Relaxed surfaces of Cr8O21 (P-1)

Miller indices refer to the conventional cell with roughly a = 5.5 Å, b = 6.7 Å, c = 12.3 Å, alpha = 74.9°, beta = 89.6°, gamma = 78.1°. A slab's termination, or an adsorbate's site, needn't be the most stable one. Unless it was free, the lattice is the bulk crystal's, which may come from another functional.

A (012) slab with H added as an adsorbate (32 Cr, 1 H and 84 O atoms, net moment 1 μB), relaxed in r2SCAN with the first 82 atoms held:
117
Lattice="10.6718 0 0 2.7384 15.196 0 0 0 25.2313" pbc="T T F"
O 0.316 1.402 5.885
O 5.653 1.402 5.884
O 6.801 14.691 6.804
O 12.137 14.69 6.804
O 2.999 2.827 7.037
O 8.333 2.826 7.038
O 4.649 7.472 7.02
O 9.977 7.474 7.013
Cr 0.095 0.437 7.09
Cr 5.431 0.438 7.09
O 4.173 14.646 7.273
O 9.509 14.646 7.273
O 2.989 5.452 7.659
O 8.323 5.451 7.657
Cr 5.661 13.726 7.934
Cr 10.997 13.726 7.935
Cr 2.784 3.806 8.229
Cr 8.119 3.806 8.228
Cr 3.806 6.896 8.202
Cr 9.138 6.897 8.197
O 7.097 12.486 8.274
O 12.433 12.487 8.276
O 5.205 1.26 8.513
O 10.541 1.259 8.514
O 4.437 12.348 8.492
O 9.773 12.347 8.489
O 2.629 8.107 8.668
O 7.96 8.107 8.665
O 1.269 3.595 8.849
O 6.605 3.595 8.85
Cr 3.011 12.217 9.317
Cr 8.347 12.216 9.315
O 3.914 3.499 9.381
O 9.25 3.5 9.38
O 4.771 6.539 9.377
O 10.107 6.542 9.369
O 5.794 9.464 9.454
O 11.132 9.462 9.459
O 5.923 14.687 9.469
O 11.258 14.688 9.468
Cr 5.458 2.486 9.91
Cr 10.794 2.487 9.91
Cr 1.932 9.138 9.882
Cr 7.265 9.139 9.879
O 2.863 10.604 9.991
O 8.198 10.603 9.989
O 2.963 13.292 10.442
O 8.299 13.291 10.439
O 1.672 1.48 10.461
O 7.008 1.48 10.461
O 2.086 5.511 10.699
O 7.421 5.51 10.699
Cr 2.913 0.465 10.79
Cr 8.249 0.465 10.79
O 4.304 1.459 11.178
O 9.64 1.459 11.178
O 1.924 8.458 11.295
O 7.254 8.459 11.292
O 5.457 11.835 11.44
O 10.787 11.836 11.436
O 5.669 3.639 11.554
O 11.005 3.639 11.554
Cr 1.724 4.633 11.941
Cr 7.06 4.633 11.941
O 5.29 14.784 12.033
O 10.625 14.783 12.032
O 2.965 3.618 12.27
O 8.301 3.618 12.27
O 4.412 7.003 12.292
O 9.748 7.003 12.29
O 4.513 9.691 12.742
O 9.848 9.69 12.74
Cr 4.515 2.612 12.821
Cr 9.851 2.612 12.822
Cr 10.779 11.156 12.849
Cr 5.447 11.155 12.852
O 1.453 5.606 13.263
O 6.789 5.607 13.263
O 0.723 1.598 13.351
O 6.059 1.599 13.35
Cr 4.364 8.078 13.417
Cr 9.7 8.077 13.414
O 6.915 10.832 13.289
O 12.25 10.833 13.274
O 2.594 13.746 13.366
O 7.939 13.75 13.36
O 3.369 1.49 13.872
O 8.706 1.5 13.882
O 4.737 12.188 14.068
O 10.082 12.187 14.066
O 4.854 3.791 14.248
O 10.097 3.843 14.221
O 2.944 7.928 14.258
O 8.286 7.934 14.259
Cr 1.858 1.289 14.498
Cr 7.19 1.289 14.5
O 5.621 7.817 14.455
O 10.958 7.817 14.45
Cr 3.567 13.394 14.536
Cr 8.906 13.395 14.533
Cr 1.705 6.573 14.789
Cr 7.042 6.567 14.804
O 9.723 14.843 15.073
O 4.393 14.852 15.066
O 3.167 5.592 15.439
O 8.501 5.614 15.495
Cr 4.534 4.661 15.622
Cr 9.865 4.654 15.648
O 1.681 2.275 15.705
O 6.975 2.27 15.692
O 2.736 12.834 15.734
O 8.066 12.824 15.72
O 5.844 5.643 15.948
O 11.224 5.614 15.926
O 4.247 3.569 16.94
O 9.678 3.677 16.853
H 3.318 3.293 17.015

A (012) slab with H added as an adsorbate (32 Cr, 1 H and 84 O atoms, net moment 1 μB), relaxed in r2SCAN with the first 82 atoms held:
117
Lattice="10.6718 0 0 2.7384 15.196 0 0 0 25.2313" pbc="T T F"
O 0.316 1.402 5.885
O 5.653 1.402 5.884
O 6.801 14.691 6.804
O 12.137 14.69 6.804
O 2.999 2.827 7.037
O 8.333 2.826 7.038
O 4.649 7.472 7.02
O 9.977 7.474 7.013
Cr 0.095 0.437 7.09
Cr 5.431 0.438 7.09
O 4.173 14.646 7.273
O 9.509 14.646 7.273
O 2.989 5.452 7.659
O 8.323 5.451 7.657
Cr 5.661 13.726 7.934
Cr 10.997 13.726 7.935
Cr 2.784 3.806 8.229
Cr 8.119 3.806 8.228
Cr 3.806 6.896 8.202
Cr 9.138 6.897 8.197
O 7.097 12.486 8.274
O 12.433 12.487 8.276
O 5.205 1.26 8.513
O 10.541 1.259 8.514
O 4.437 12.348 8.492
O 9.773 12.347 8.489
O 2.629 8.107 8.668
O 7.96 8.107 8.665
O 1.269 3.595 8.849
O 6.605 3.595 8.85
Cr 3.011 12.217 9.317
Cr 8.347 12.216 9.315
O 3.914 3.499 9.381
O 9.25 3.5 9.38
O 4.771 6.539 9.377
O 10.107 6.542 9.369
O 5.794 9.464 9.454
O 11.132 9.462 9.459
O 5.923 14.687 9.469
O 11.258 14.688 9.468
Cr 5.458 2.486 9.91
Cr 10.794 2.487 9.91
Cr 1.932 9.138 9.882
Cr 7.265 9.139 9.879
O 2.863 10.604 9.991
O 8.198 10.603 9.989
O 2.963 13.292 10.442
O 8.299 13.291 10.439
O 1.672 1.48 10.461
O 7.008 1.48 10.461
O 2.086 5.511 10.699
O 7.421 5.51 10.699
Cr 2.913 0.465 10.79
Cr 8.249 0.465 10.79
O 4.304 1.459 11.178
O 9.64 1.459 11.178
O 1.924 8.458 11.295
O 7.254 8.459 11.292
O 5.457 11.835 11.44
O 10.787 11.836 11.436
O 5.669 3.639 11.554
O 11.005 3.639 11.554
Cr 1.724 4.633 11.941
Cr 7.06 4.633 11.941
O 5.29 14.784 12.033
O 10.625 14.783 12.032
O 2.965 3.618 12.27
O 8.301 3.618 12.27
O 4.412 7.003 12.292
O 9.748 7.003 12.29
O 4.513 9.691 12.742
O 9.848 9.69 12.74
Cr 4.515 2.612 12.821
Cr 9.851 2.612 12.822
Cr 10.779 11.156 12.849
Cr 5.447 11.155 12.852
O 1.453 5.606 13.263
O 6.789 5.607 13.263
O 0.723 1.598 13.351
O 6.059 1.599 13.35
Cr 4.364 8.078 13.417
Cr 9.7 8.077 13.414
O 6.916 10.83 13.283
O 12.25 10.835 13.277
O 7.933 13.743 13.343
O 2.598 13.749 13.369
O 3.372 1.521 13.903
O 8.692 1.524 13.913
O 4.744 12.187 14.068
O 10.074 12.182 14.068
O 10.098 3.845 14.218
O 4.873 3.857 14.19
O 2.966 7.89 14.287
O 8.293 7.939 14.268
O 5.641 7.84 14.431
O 10.966 7.814 14.44
Cr 1.85 1.294 14.507
Cr 7.176 1.289 14.51
Cr 3.572 13.395 14.537
Cr 8.896 13.389 14.52
Cr 1.702 6.548 14.81
Cr 7.042 6.576 14.793
O 4.395 14.844 15.069
O 9.721 14.838 15.054
O 3.11 5.507 15.517
O 8.473 5.594 15.491
Cr 4.535 4.646 15.612
Cr 9.845 4.647 15.648
O 6.921 2.245 15.728
O 1.621 2.262 15.706
O 2.739 12.828 15.731
O 8.051 12.83 15.71
O 11.184 5.627 15.935
O 5.811 5.684 15.904
O 9.651 3.665 16.849
O 4.435 3.479 16.893
H 5.261 2.977 16.991

A (012) slab (32 Cr and 84 O atoms), relaxed in HSE06+D4 with the first 82 atoms held:
116
Lattice="10.6718 0 0 2.7384 15.196 0 0 0 25.2313" pbc="T T F"
O 0.316 1.402 5.885
O 5.653 1.402 5.884
O 6.801 14.691 6.804
O 12.137 14.69 6.804
O 2.999 2.827 7.037
O 8.333 2.826 7.038
O 4.649 7.472 7.02
O 9.977 7.474 7.013
Cr 0.095 0.437 7.09
Cr 5.431 0.438 7.09
O 4.173 14.646 7.273
O 9.509 14.646 7.273
O 2.989 5.452 7.659
O 8.323 5.451 7.657
Cr 5.661 13.726 7.934
Cr 10.997 13.726 7.935
Cr 2.784 3.806 8.229
Cr 8.119 3.806 8.228
Cr 3.806 6.896 8.202
Cr 9.138 6.897 8.197
O 7.097 12.486 8.274
O 12.433 12.487 8.276
O 5.205 1.26 8.513
O 10.541 1.259 8.514
O 4.437 12.348 8.492
O 9.773 12.347 8.489
O 2.629 8.107 8.668
O 7.96 8.107 8.665
O 1.269 3.595 8.849
O 6.605 3.595 8.85
Cr 3.011 12.217 9.317
Cr 8.347 12.216 9.315
O 3.914 3.499 9.381
O 9.25 3.5 9.38
O 4.771 6.539 9.377
O 10.107 6.542 9.369
O 5.794 9.464 9.454
O 11.132 9.462 9.459
O 5.923 14.687 9.469
O 11.258 14.688 9.468
Cr 5.458 2.486 9.91
Cr 10.794 2.487 9.91
Cr 1.932 9.138 9.882
Cr 7.265 9.139 9.879
O 2.863 10.604 9.991
O 8.198 10.603 9.989
O 2.963 13.292 10.442
O 8.299 13.291 10.439
O 1.672 1.48 10.461
O 7.008 1.48 10.461
O 2.086 5.511 10.699
O 7.421 5.51 10.699
Cr 2.913 0.465 10.79
Cr 8.249 0.465 10.79
O 4.304 1.459 11.178
O 9.64 1.459 11.178
O 1.924 8.458 11.295
O 7.254 8.459 11.292
O 5.457 11.835 11.44
O 10.787 11.836 11.436
O 5.669 3.639 11.554
O 11.005 3.639 11.554
Cr 1.724 4.633 11.941
Cr 7.06 4.633 11.941
O 5.29 14.784 12.033
O 10.625 14.783 12.032
O 2.965 3.618 12.27
O 8.301 3.618 12.27
O 4.412 7.003 12.292
O 9.748 7.003 12.29
O 4.513 9.691 12.742
O 9.848 9.69 12.74
Cr 4.515 2.612 12.821
Cr 9.851 2.612 12.822
Cr 10.779 11.156 12.849
Cr 5.447 11.155 12.852
O 1.453 5.606 13.263
O 6.789 5.607 13.263
O 0.723 1.598 13.351
O 6.059 1.599 13.35
Cr 4.364 8.078 13.417
Cr 9.7 8.077 13.414
O 6.898 10.839 13.272
O 12.231 10.842 13.267
O 2.639 13.749 13.293
O 7.973 13.75 13.29
O 3.343 1.505 13.897
O 8.679 1.505 13.897
O 4.744 12.186 14.044
O 10.077 12.185 14.042
O 4.758 3.846 14.226
O 10.094 3.846 14.226
O 8.293 7.95 14.222
O 2.957 7.951 14.224
O 5.597 7.817 14.441
O 10.932 7.816 14.439
Cr 1.841 1.282 14.484
Cr 7.177 1.282 14.484
Cr 3.566 13.4 14.474
Cr 8.9 13.4 14.471
Cr 1.718 6.564 14.818
Cr 7.054 6.564 14.818
O 4.373 14.831 15.024
O 9.708 14.83 15.022
O 3.208 5.635 15.478
O 8.544 5.635 15.478
Cr 4.534 4.657 15.632
Cr 9.87 4.657 15.632
O 2.7 12.841 15.622
O 8.033 12.842 15.619
O 1.621 2.218 15.683
O 6.957 2.217 15.683
O 5.887 5.587 15.922
O 11.223 5.588 15.922
O 4.323 3.687 16.813
O 9.659 3.687 16.813

A (012) slab with H added as an adsorbate (32 Cr, 1 H and 84 O atoms, net moment 1 μB), relaxed in HSE06+D4 with the first 82 atoms held:
117
Lattice="10.6718 0 0 2.7384 15.196 0 0 0 25.2313" pbc="T T F"
O 0.316 1.402 5.885
O 5.653 1.402 5.884
O 6.801 14.691 6.804
O 12.137 14.69 6.804
O 2.999 2.827 7.037
O 8.333 2.826 7.038
O 4.649 7.472 7.02
O 9.977 7.474 7.013
Cr 0.095 0.437 7.09
Cr 5.431 0.438 7.09
O 4.173 14.646 7.273
O 9.509 14.646 7.273
O 2.989 5.452 7.659
O 8.323 5.451 7.657
Cr 5.661 13.726 7.934
Cr 10.997 13.726 7.935
Cr 2.784 3.806 8.229
Cr 8.119 3.806 8.228
Cr 3.806 6.896 8.202
Cr 9.138 6.897 8.197
O 7.097 12.486 8.274
O 12.433 12.487 8.276
O 5.205 1.26 8.513
O 10.541 1.259 8.514
O 4.437 12.348 8.492
O 9.773 12.347 8.489
O 2.629 8.107 8.668
O 7.96 8.107 8.665
O 1.269 3.595 8.849
O 6.605 3.595 8.85
Cr 3.011 12.217 9.317
Cr 8.347 12.216 9.315
O 3.914 3.499 9.381
O 9.25 3.5 9.38
O 4.771 6.539 9.377
O 10.107 6.542 9.369
O 5.794 9.464 9.454
O 11.132 9.462 9.459
O 5.923 14.687 9.469
O 11.258 14.688 9.468
Cr 5.458 2.486 9.91
Cr 10.794 2.487 9.91
Cr 1.932 9.138 9.882
Cr 7.265 9.139 9.879
O 2.863 10.604 9.991
O 8.198 10.603 9.989
O 2.963 13.292 10.442
O 8.299 13.291 10.439
O 1.672 1.48 10.461
O 7.008 1.48 10.461
O 2.086 5.511 10.699
O 7.421 5.51 10.699
Cr 2.913 0.465 10.79
Cr 8.249 0.465 10.79
O 4.304 1.459 11.178
O 9.64 1.459 11.178
O 1.924 8.458 11.295
O 7.254 8.459 11.292
O 5.457 11.835 11.44
O 10.787 11.836 11.436
O 5.669 3.639 11.554
O 11.005 3.639 11.554
Cr 1.724 4.633 11.941
Cr 7.06 4.633 11.941
O 5.29 14.784 12.033
O 10.625 14.783 12.032
O 2.965 3.618 12.27
O 8.301 3.618 12.27
O 4.412 7.003 12.292
O 9.748 7.003 12.29
O 4.513 9.691 12.742
O 9.848 9.69 12.74
Cr 4.515 2.612 12.821
Cr 9.851 2.612 12.822
Cr 10.779 11.156 12.849
Cr 5.447 11.155 12.852
O 1.453 5.606 13.263
O 6.789 5.607 13.263
O 0.723 1.598 13.351
O 6.059 1.599 13.35
Cr 4.364 8.078 13.417
Cr 9.7 8.077 13.414
O 6.898 10.84 13.273
O 12.231 10.847 13.27
O 2.64 13.75 13.299
O 7.969 13.742 13.282
O 3.343 1.518 13.912
O 8.668 1.518 13.918
O 4.745 12.186 14.046
O 10.07 12.183 14.045
O 4.867 3.839 14.201
O 10.088 3.844 14.227
O 8.307 7.938 14.24
O 2.977 7.917 14.253
O 5.614 7.839 14.42
O 10.943 7.82 14.425
Cr 1.838 1.286 14.488
Cr 7.166 1.28 14.487
Cr 3.57 13.401 14.478
Cr 8.893 13.394 14.465
Cr 1.718 6.539 14.832
Cr 7.037 6.559 14.82
O 4.38 14.833 15.024
O 9.707 14.828 15.008
O 3.133 5.541 15.523
O 8.49 5.584 15.5
Cr 4.536 4.646 15.603
Cr 9.844 4.642 15.638
O 2.706 12.845 15.63
O 8.023 12.848 15.617
O 1.608 2.217 15.69
O 6.92 2.199 15.707
O 11.171 5.602 15.925
O 5.817 5.671 15.92
O 9.658 3.66 16.815
O 4.422 3.479 16.873
H 5.253 3.01 17.03
